Relaxed crystal structures

CaNi5B2 (Immm), relaxed in r2SCAN:
{"group": "Immm", "cell": {"a": 3.41, "b": 6.066, "c": 8.574}, "sites": [["Ca", "2a", 0, 0, 0], ["Ni", "2d", 0.5, 0, 0.5], ["Ni", "8l", 0, 0.191, 0.3379], ["B", "4j", 0.5, 0, 0.2694]]}

BaNi5B2 (Immm), relaxed in r2SCAN:
{"group": "Immm", "cell": {"a": 3.391, "b": 6.184, "c": 9.456}, "sites": [["Ba", "2a", 0, 0, 0], ["Ni", "2d", 0.5, 0, 0.5], ["Ni", "8l", 0, 0.1858, 0.3274], ["B", "4j", 0.5, 0, 0.2857]]}

NbNi2B2 (Pmmn), relaxed in r2SCAN:
{"group": "Pmmn", "origin": 2, "cell": {"a": 3.19, "b": 3.045, "c": 10.394}, "sites": [["Nb", "2a", 0.25, 0.25, 0.0899], ["B", "2a", 0.25, 0.25, 0.8329], ["B", "2b", 0.25, 0.75, 0.7399], ["Ni", "2b", 0.25, 0.75, 0.3066], ["Ni", "2b", 0.25, 0.75, 0.5526]]}

Ni5B3 (Cmcm), relaxed in r2SCAN:
{"group": "Cmcm", "cell": {"a": 2.888, "b": 8.548, "c": 11.281}, "sites": [["Ni", "4c", 0, 0.0378, 0.25], ["Ni", "8f", 0, 0.3192, 0.1458], ["Ni", "8f", 0, 0.3914, 0.5692], ["B", "4c", 0, 0.7005, 0.25], ["B", "8f", 0, 0.0614, 0.5643]]}

Sc2Ni5B4 (C2/m), relaxed in r2SCAN:
{"group": "C2/m", "cell": {"a": 9.731, "b": 4.804, "c": 6.617, "beta": 129.55}, "sites": [["Sc", "4i", 0.2842, 0, 0.8449], ["Ni", "2a", 0, 0, 0], ["Ni", "8j", 0.0514, 0.2489, 0.3564], ["B", "4i", 0.2236, 0, 0.3721], ["B", "4i", 0.3779, 0, 0.3332]]}
